Relaxed structures from a DFT study of these cases:
- Re (P63/mmc)
- pseudomorphic Re on bare θ-TaN(0001), ending in Ta

They can include metastable forms and reference structures, such as a clean host or a free molecule. Learned potentials proposed many of the starting structures, and made any amorphous part.

Whole layers (N3ReTa4, net moment 1.2 μB), relaxed in r2SCAN+rVV10 with the first 3 atoms held:
8
Lattice="2.5375 -1.465 0 0 2.93 0 0 0 30.6" pbc="T T F"
Ta 0 0 2
N 0.846 1.465 3.44
Ta 0 0 4.88
N 0.846 1.465 6.318
Ta 0 0 7.767
N 0.846 1.465 9.18
Ta 0 0 10.653
Re 0.846 1.465 12.866

Whole layers (N3ReTa4, net moment 0.3 μB), relaxed in r2SCAN+rVV10 with the first 3 atoms held:
8
Lattice="2.5375 -1.465 0 0 2.93 0 0 0 30.6" pbc="T T F"
Ta 0 0 2
N 0.846 1.465 3.44
Ta 0 0 4.88
N 0.847 1.465 6.324
Ta 2.535 1.465 7.765
N 0.848 1.465 9.19
Ta 0.07 0 10.659
Re 1.3 0 12.8

Whole layers (N3ReTa4, net moment 0.3 μB), relaxed in r2SCAN+rVV10 with the first 3 atoms held:
8
Lattice="2.5375 -1.465 0 0 2.93 0 0 0 30.6" pbc="T T F"
Ta 0 0 2
N 0.846 1.465 3.44
Ta 0 0 4.88
N 0.846 1.465 6.319
Ta 0 0 7.767
N 0.846 1.465 9.19
Ta 0 0 10.672
Re 0 0 13.218

Whole layers (N3ReTa4, net moment 0.3 μB), relaxed in r2SCAN+rVV10 with the first 3 atoms held:
8
Lattice="2.5375 -1.465 0 0 2.93 0 0 0 30.6" pbc="T T F"
Ta 0 0 2
N 0.846 1.465 3.44
Ta 0 0 4.88
N 0.846 1.465 6.323
Ta 2.536 -1.462 7.766
N 0.845 1.466 9.181
Ta 0.03 2.878 10.671
Re 1.304 0.671 12.739

Whole layers (N3ReTa4), relaxed in PBEsol with the first 3 atoms held:
8
Lattice="2.5375 -1.465 0 0 2.93 0 0 0 30.6" pbc="T T F"
Ta 0 0 2
N 0.846 1.465 3.44
Ta 0 0 4.88
N 0.846 1.464 6.315
Ta 2.536 -1.463 7.755
N 0.846 1.464 9.159
Ta 0.031 2.876 10.644
Re 1.302 0.675 12.72

Whole layers (N3ReTa4), relaxed in rev-vdW-DF2 with the first 3 atoms held:
8
Lattice="2.5375 -1.465 0 0 2.93 0 0 0 30.6" pbc="T T F"
Ta 0 0 2
N 0.846 1.465 3.44
Ta 0 0 4.88
N 0.846 1.464 6.328
Ta 2.536 -1.463 7.779
N 0.847 1.464 9.198
Ta 0.028 2.881 10.693
Re 1.296 0.685 12.796

Whole layers (N3ReTa4), relaxed in RPBE with the first 3 atoms held:
8
Lattice="2.5375 -1.465 0 0 2.93 0 0 0 30.6" pbc="T T F"
Ta 0 0 2
N 0.846 1.465 3.44
Ta 0 0 4.88
N 0.846 1.464 6.344
Ta 2.536 -1.463 7.811
N 0.847 1.463 9.249
Ta 0.024 2.889 10.755
Re 1.289 0.697 12.896

Whole layers (N3Re2Ta4, net moment 0.3 μB), relaxed in r2SCAN+rVV10 with the first 3 atoms held:
9
Lattice="2.5375 -1.465 0 0 2.93 0 0 0 30.6" pbc="T T F"
Ta 0 0 2
N 0.846 1.465 3.44
Ta 0 0 4.88
N 0.846 1.465 6.319
Ta 2.537 -1.463 7.767
N 0.845 1.467 9.181
Ta 0.002 2.927 10.656
Re 1.1 1.025 12.998
Re 0.255 2.489 14.969

Whole layers (N3Re2Ta4, net moment 0.3 μB), relaxed in r2SCAN+rVV10 with the first 3 atoms held:
9
Lattice="2.5375 -1.465 0 0 2.93 0 0 0 30.6" pbc="T T F"
Ta 0 0 2
N 0.846 1.465 3.44
Ta 0 0 4.88
N 0.846 1.465 6.32
Ta 2.535 1.461 7.767
N 0.843 1.461 9.181
Ta 0.01 0.018 10.659
Re 1.216 2.108 12.96
Re 2.054 0.629 14.932

Whole layers (N3Re2Ta4, net moment 0.3 μB), relaxed in r2SCAN+rVV10 with the first 3 atoms held:
9
Lattice="2.5375 -1.465 0 0 2.93 0 0 0 30.6" pbc="T T F"
Ta 0 0 2
N 0.846 1.465 3.44
Ta 0 0 4.88
N 0.846 1.465 6.324
Ta 0 0 7.767
N 0.845 1.465 9.193
Ta 0.024 0 10.65
Re 1.489 0 13.022
Re 2.343 1.465 14.99

Whole layers (N3Re2Ta4, net moment 0.3 μB), relaxed in r2SCAN+rVV10 with the first 3 atoms held:
9
Lattice="2.5375 -1.465 0 0 2.93 0 0 0 30.6" pbc="T T F"
Ta 0 0 2
N 0.846 1.465 3.44
Ta 0 0 4.88
N 0.846 1.465 6.317
Ta 0 0 7.768
N 0.846 1.465 9.178
Ta 0 0 10.652
Re 0.846 1.465 12.988
Re 1.692 0 14.964

Whole layers (N3Re2Ta4, net moment 0.3 μB), relaxed in r2SCAN+rVV10 with the first 3 atoms held:
9
Lattice="2.5375 -1.465 0 0 2.93 0 0 0 30.6" pbc="T T F"
Ta 0 0 2
N 0.846 1.465 3.44
Ta 0 0 4.88
N 0.846 1.465 6.32
Ta 0 0 7.767
N 0.846 1.465 9.18
Ta 0 0 10.649
Re 0.844 1.469 13.003
Re 2.535 -1.461 14.975

Whole layers (N3Re2Ta4, net moment 0.3 μB), relaxed in r2SCAN+rVV10 with the first 3 atoms held:
9
Lattice="2.5375 -1.465 0 0 2.93 0 0 0 30.6" pbc="T T F"
Ta 0 0 2
N 0.846 1.465 3.44
Ta 0 0 4.88
N 0.846 1.465 6.327
Ta 0 0 7.766
N 0.846 1.465 9.19
Ta 0 0 10.66
Re 0 0 13.286
Re 0.846 1.465 15.24

Whole layers (N3Re2Ta4, net moment 0.3 μB), relaxed in r2SCAN+rVV10 with the first 3 atoms held:
9
Lattice="2.5375 -1.465 0 0 2.93 0 0 0 30.6" pbc="T T F"
Ta 0 0 2
N 0.846 1.465 3.44
Ta 0 0 4.88
N 0.846 1.465 6.326
Ta 2.537 -1.465 7.768
N 0.845 1.465 9.197
Ta 0.018 0 10.649
Re 1.504 0 13.005
Re 0.696 1.465 14.984

Whole layers (N3Re2Ta4, net moment 0.3 μB), relaxed in r2SCAN+rVV10 with the first 3 atoms held:
9
Lattice="2.5375 -1.465 0 0 2.93 0 0 0 30.6" pbc="T T F"
Ta 0 0 2
N 0.846 1.465 3.44
Ta 0 0 4.88
N 0.846 1.465 6.32
Ta 2.536 -1.462 7.767
N 0.844 1.469 9.181
Ta 0.01 2.912 10.658
Re 1.218 0.821 12.96
Re 2.055 -0.63 14.932

Whole layers (N3Re2Ta4), relaxed in PBEsol with the first 3 atoms held:
9
Lattice="2.5375 -1.465 0 0 2.93 0 0 0 30.6" pbc="T T F"
Ta 0 0 2
N 0.846 1.465 3.44
Ta 0 0 4.88
N 0.846 1.465 6.313
Ta 2.536 -1.463 7.756
N 0.844 1.467 9.164
Ta 0.011 2.91 10.633
Re 1.2 0.848 12.938
Re 2.037 -0.601 14.904

Whole layers (N3Re2Ta4), relaxed in rev-vdW-DF2 with the first 3 atoms held:
9
Lattice="2.5375 -1.465 0 0 2.93 0 0 0 30.6" pbc="T T F"
Ta 0 0 2
N 0.846 1.465 3.44
Ta 0 0 4.88
N 0.846 1.465 6.326
Ta 2.536 -1.463 7.78
N 0.845 1.467 9.201
Ta 0.011 2.912 10.683
Re 1.193 0.864 13.011
Re 2.029 -0.584 15

Whole layers (N3Re2Ta4), relaxed in RPBE with the first 3 atoms held:
9
Lattice="2.5375 -1.465 0 0 2.93 0 0 0 30.6" pbc="T T F"
Ta 0 0 2
N 0.846 1.465 3.44
Ta 0 0 4.88
N 0.846 1.465 6.341
Ta 2.536 -1.463 7.811
N 0.845 1.467 9.248
Ta 0.009 2.914 10.745
Re 1.191 0.868 13.11
Re 2.027 -0.581 15.12

Whole layers (N3Re3Ta4, net moment 0.3 μB), relaxed in r2SCAN+rVV10 with the first 3 atoms held:
10
Lattice="2.5375 -1.465 0 0 2.93 0 0 0 30.6" pbc="T T F"
Ta 0 0 2
N 0.846 1.465 3.44
Ta 0 0 4.88
N 0.846 1.465 6.323
Ta 2.537 -1.463 7.766
N 0.846 1.464 9.185
Ta 0.017 2.901 10.656
Re 1.255 0.756 12.879
Re 2.268 -0.997 15.022
Re 0.515 2.038 16.999

Whole layers (N3Re3Ta4, net moment 0.3 μB), relaxed in r2SCAN+rVV10 with the first 3 atoms held:
10
Lattice="2.5375 -1.465 0 0 2.93 0 0 0 30.6" pbc="T T F"
Ta 0 0 2
N 0.846 1.465 3.44
Ta 0 0 4.88
N 0.846 1.465 6.326
Ta 2.537 -1.464 7.766
N 0.847 1.464 9.188
Ta 0.019 2.897 10.656
Re 1.327 0.633 12.882
Re 0.225 2.541 15.06
Re 1.088 1.046 17.011

Whole layers (N3Re3Ta4, net moment 0.3 μB), relaxed in r2SCAN+rVV10 with the first 3 atoms held:
10
Lattice="2.5375 -1.465 0 0 2.93 0 0 0 30.6" pbc="T T F"
Ta 0 0 2
N 0.846 1.465 3.44
Ta 0 0 4.88
N 0.846 1.465 6.321
Ta 2.536 -1.463 7.766
N 0.846 1.464 9.186
Ta 0.007 2.919 10.659
Re 1.173 0.899 12.941
Re 0.424 2.196 15.068
Re 2.043 -0.608 17.061

Whole layers (N3Re3Ta4, net moment 0.3 μB), relaxed in r2SCAN+rVV10 with the first 3 atoms held:
10
Lattice="2.5375 -1.465 0 0 2.93 0 0 0 30.6" pbc="T T F"
Ta 0 0 2
N 0.846 1.465 3.44
Ta 0 0 4.88
N 0.846 1.465 6.32
Ta 0 0 7.766
N 0.846 1.465 9.181
Ta 0 0 10.649
Re 0.847 1.465 12.98
Re 0.001 -0.001 15.083
Re 1.692 0 17.091

Whole layers (N3Re3Ta4, net moment 0.3 μB), relaxed in r2SCAN+rVV10 with the first 3 atoms held:
10
Lattice="2.5375 -1.465 0 0 2.93 0 0 0 30.6" pbc="T T F"
Ta 0 0 2
N 0.846 1.465 3.44
Ta 0 0 4.88
N 0.846 1.465 6.326
Ta 2.536 -1.463 7.766
N 0.846 1.464 9.188
Ta 0.019 2.898 10.655
Re 1.323 0.639 12.881
Re 0.19 2.601 15.062
Re 1.047 1.117 17.01

Whole layers (N3Re3Ta4, net moment 0.3 μB), relaxed in r2SCAN+rVV10 with the first 3 atoms held:
10
Lattice="2.5375 -1.465 0 0 2.93 0 0 0 30.6" pbc="T T F"
Ta 0 0 2
N 0.846 1.465 3.44
Ta 0 0 4.88
N 0.846 1.465 6.317
Ta 0 0 7.767
N 0.846 1.465 9.177
Ta 2.537 -1.465 10.652
Re 0.845 1.465 12.962
Re 1.691 0 15.067
Re 2.537 1.465 17.069

Whole layers (N3Re3Ta4, net moment 0.3 μB), relaxed in r2SCAN+rVV10 with the first 3 atoms held:
10
Lattice="2.5375 -1.465 0 0 2.93 0 0 0 30.6" pbc="T T F"
Ta 0 0 2
N 0.846 1.465 3.44
Ta 0 0 4.88
N 0.846 1.465 6.323
Ta 2.536 1.462 7.766
N 0.845 1.464 9.185
Ta 0.015 0.026 10.656
Re 1.25 2.165 12.879
Re 2.259 0.984 15.022
Re 0.506 0.878 16.999

Whole layers (N3Re3Ta4, net moment 0.3 μB), relaxed in r2SCAN+rVV10 with the first 3 atoms held:
10
Lattice="2.5375 -1.465 0 0 2.93 0 0 0 30.6" pbc="T T F"
Ta 0 0 2
N 0.846 1.465 3.44
Ta 0 0 4.88
N 0.846 1.465 6.321
Ta 2.536 -1.462 7.767
N 0.845 1.467 9.181
Ta 0.017 2.9 10.66
Re 1.243 0.779 12.877
Re 2.173 -0.833 15.018
Re 1.281 0.713 17.009

Whole layers (N3Re3Ta4, net moment 0.3 μB), relaxed in r2SCAN+rVV10 with the first 3 atoms held:
10
Lattice="2.5375 -1.465 0 0 2.93 0 0 0 30.6" pbc="T T F"
Ta 0 0 2
N 0.846 1.465 3.44
Ta 0 0 4.88
N 0.846 1.465 6.321
Ta 2.536 1.463 7.766
N 0.846 1.465 9.185
Ta 0.006 0.01 10.659
Re 1.171 2.027 12.942
Re 0.421 0.727 15.069
Re 2.041 0.602 17.062

Whole layers (N3Re3Ta4, net moment 0.3 μB), relaxed in r2SCAN+rVV10 with the first 3 atoms held:
10
Lattice="2.5375 -1.465 0 0 2.93 0 0 0 30.6" pbc="T T F"
Ta 0 0 2
N 0.846 1.465 3.44
Ta 0 0 4.88
N 0.846 1.465 6.326
Ta 2.536 1.463 7.766
N 0.846 1.466 9.188
Ta 0.019 0.032 10.655
Re 1.323 -0.639 12.881
Re 0.188 0.324 15.062
Re 1.044 1.808 17.01

Whole layers (N3Re3Ta4, net moment 0.3 μB), relaxed in r2SCAN+rVV10 with the first 3 atoms held:
10
Lattice="2.5375 -1.465 0 0 2.93 0 0 0 30.6" pbc="T T F"
Ta 0 0 2
N 0.846 1.465 3.44
Ta 0 0 4.88
N 0.847 1.465 6.327
Ta 2.537 1.465 7.767
N 0.849 1.465 9.193
Ta 0.038 0 10.653
Re 1.414 0 12.904
Re 0.346 1.465 15.048
Re 1.287 0 17.026

Whole layers (N3Re3Ta4, net moment 0.3 μB), relaxed in r2SCAN+rVV10 with the first 3 atoms held:
10
Lattice="2.5375 -1.465 0 0 2.93 0 0 0 30.6" pbc="T T F"
Ta 0 0 2
N 0.846 1.465 3.44
Ta 0 0 4.88
N 0.846 1.465 6.325
Ta 2.536 1.465 7.766
N 0.844 1.465 9.193
Ta 0.048 0 10.652
Re 1.367 0 12.946
Re 1.902 1.465 15.103
Re 0.327 1.465 17.084

Whole layers (N3Re3Ta4, net moment 0.3 μB), relaxed in r2SCAN+rVV10 with the first 3 atoms held:
10
Lattice="2.5375 -1.465 0 0 2.93 0 0 0 30.6" pbc="T T F"
Ta 0 0 2
N 0.846 1.465 3.44
Ta 0 0 4.88
N 0.845 1.465 6.316
Ta 2.536 1.465 7.767
N 0.845 1.465 9.176
Ta 2.524 1.465 10.654
Re 1.04 1.465 12.943
Re 2.025 0 15.052
Re 1.066 1.465 17.046

Whole layers (N3Re3Ta4, net moment 0.3 μB), relaxed in r2SCAN+rVV10 with the first 3 atoms held:
10
Lattice="2.5375 -1.465 0 0 2.93 0 0 0 30.6" pbc="T T F"
Ta 0 0 2
N 0.846 1.465 3.44
Ta 0 0 4.88
N 0.846 1.465 6.321
Ta 2.536 1.462 7.767
N 0.845 1.463 9.181
Ta 0.018 0.029 10.66
Re 1.242 2.15 12.877
Re 2.172 0.833 15.017
Re 1.28 -0.714 17.008

Whole layers (N3Re3Ta4), relaxed in PBEsol with the first 3 atoms held:
10
Lattice="2.5375 -1.465 0 0 2.93 0 0 0 30.6" pbc="T T F"
Ta 0 0 2
N 0.846 1.465 3.44
Ta 0 0 4.88
N 0.846 1.466 6.314
Ta 2.536 -1.462 7.756
N 0.844 1.468 9.161
Ta 0.017 2.901 10.635
Re 1.228 0.803 12.855
Re 2.135 -0.768 14.985
Re 1.25 0.765 16.978

Whole layers (N3Re3Ta4), relaxed in rev-vdW-DF2 with the first 3 atoms held:
10
Lattice="2.5375 -1.465 0 0 2.93 0 0 0 30.6" pbc="T T F"
Ta 0 0 2
N 0.846 1.465 3.44
Ta 0 0 4.88
N 0.846 1.465 6.326
Ta 2.536 -1.463 7.78
N 0.846 1.465 9.199
Ta 0.017 2.9 10.685
Re 1.23 0.799 12.924
Re 2.129 -0.757 15.075
Re 1.248 0.768 17.094

Whole layers (N3Re3Ta4), relaxed in RPBE with the first 3 atoms held:
10
Lattice="2.5375 -1.465 0 0 2.93 0 0 0 30.6" pbc="T T F"
Ta 0 0 2
N 0.846 1.465 3.44
Ta 0 0 4.88
N 0.846 1.465 6.343
Ta 2.536 -1.463 7.811
N 0.845 1.466 9.248
Ta 0.015 2.904 10.748
Re 1.225 0.808 13.025
Re 2.126 -0.752 15.201
Re 1.245 0.773 17.245
